Relaxed structures: In0.125Ga0.875As0.8125P0.1875/In0.0625Al0.9375P on GaAs(001)

Each layer is strained to the substrate's lattice, and an alloy is one quasirandom cell.

A superlattice of the two layers (Al22As19Ga20In6P29), relaxed in r2SCAN:
96
Lattice="7.9917 0 0 0 7.9917 0 0 0 32.9836" pbc="T T T"
Ga 0.02 4.032 0.69
Ga 3.975 4.015 0.731
In 0.064 7.967 0.719
Ga 3.93 7.975 0.727
As 5.999 4.103 2.086
As 5.898 7.888 2.129
As 1.994 4.008 2.162
P 2.096 7.984 2.224
Ga 2.023 1.967 3.544
In 5.991 2.005 3.582
Ga 2.056 6.027 3.581
Ga 5.935 5.994 3.624
As 0.014 6.012 4.97
P 3.981 5.999 4.992
As 0.113 1.981 5.05
As 3.899 1.994 5.071
Ga 0.03 4.014 6.395
Ga 3.974 4.057 6.358
Ga 3.94 7.933 6.408
Ga 0.061 7.974 6.44
As 2.022 4.018 7.795
As 5.977 4.004 7.766
P 2.006 7.973 7.801
As 5.991 7.985 7.781
Ga 2.018 1.961 9.144
Ga 5.973 1.999 9.188
Ga 2.009 6.036 9.153
Ga 5.98 5.994 9.198
As 0.025 5.934 10.534
As 3.979 1.968 10.618
As 0.015 2.064 10.553
As 3.966 6.027 10.597
Ga 0.038 4.019 12.014
Ga 3.969 4.011 11.964
In 0.062 7.976 12.105
Ga 3.94 7.979 12.081
As 5.97 4.092 13.344
As 2.037 4 13.452
As 5.89 7.893 13.507
P 2.111 7.987 13.586
Ga 2.06 1.989 14.88
In 5.956 2.046 14.915
Ga 5.909 5.944 14.933
Ga 2.088 6 14.904
As 0.009 5.892 16.219
As 0.116 2.094 16.321
P 3.989 5.971 16.36
As 3.899 2.004 16.466
Al 0.032 4.021 17.778
Al 3.971 4.054 17.781
Al 3.981 7.92 17.762
In 0.014 7.96 17.768
P 2.001 4.027 19.133
P 5.996 4.007 19.074
P 2.099 7.961 19.196
P 5.893 7.977 19.16
Al 2.019 2.007 20.433
Al 5.973 2.011 20.417
Al 5.982 5.977 20.445
Al 2.01 5.983 20.489
P 7.987 1.995 21.722
P 4 2.008 21.76
P 4.007 5.981 21.783
P 7.981 5.993 21.759
Al 3.999 0.003 23.073
Al 7.986 0.006 23.062
Al 3.998 3.99 23.072
Al 7.987 3.987 23.06
P 1.992 0.001 24.384
P 5.997 0.002 24.389
P 2.004 3.992 24.367
P 5.984 3.991 24.371
Al 2.007 2.008 25.69
Al 5.98 2.007 25.689
Al 2.006 5.981 25.688
Al 5.981 5.982 25.687
P 3.996 1.988 27.023
P 7.986 2.091 26.958
P 7.987 5.9 26.962
P 3.995 6.003 27.028
Al 3.998 3.991 28.328
Al 3.995 0.005 28.371
In 7.984 0.003 28.383
Al 7.981 3.992 28.363
P 2.016 3.985 29.648
P 5.966 3.992 29.682
P 2.098 0.013 29.785
P 5.886 0.006 29.802
Al 2.026 2.04 31.037
Al 2.029 5.955 30.989
Al 5.949 5.965 31.039
Al 5.955 2.029 31.059
P 0.019 5.906 32.237
P 0.005 2.094 32.3
P 3.98 2.015 32.411
P 3.96 5.979 32.369
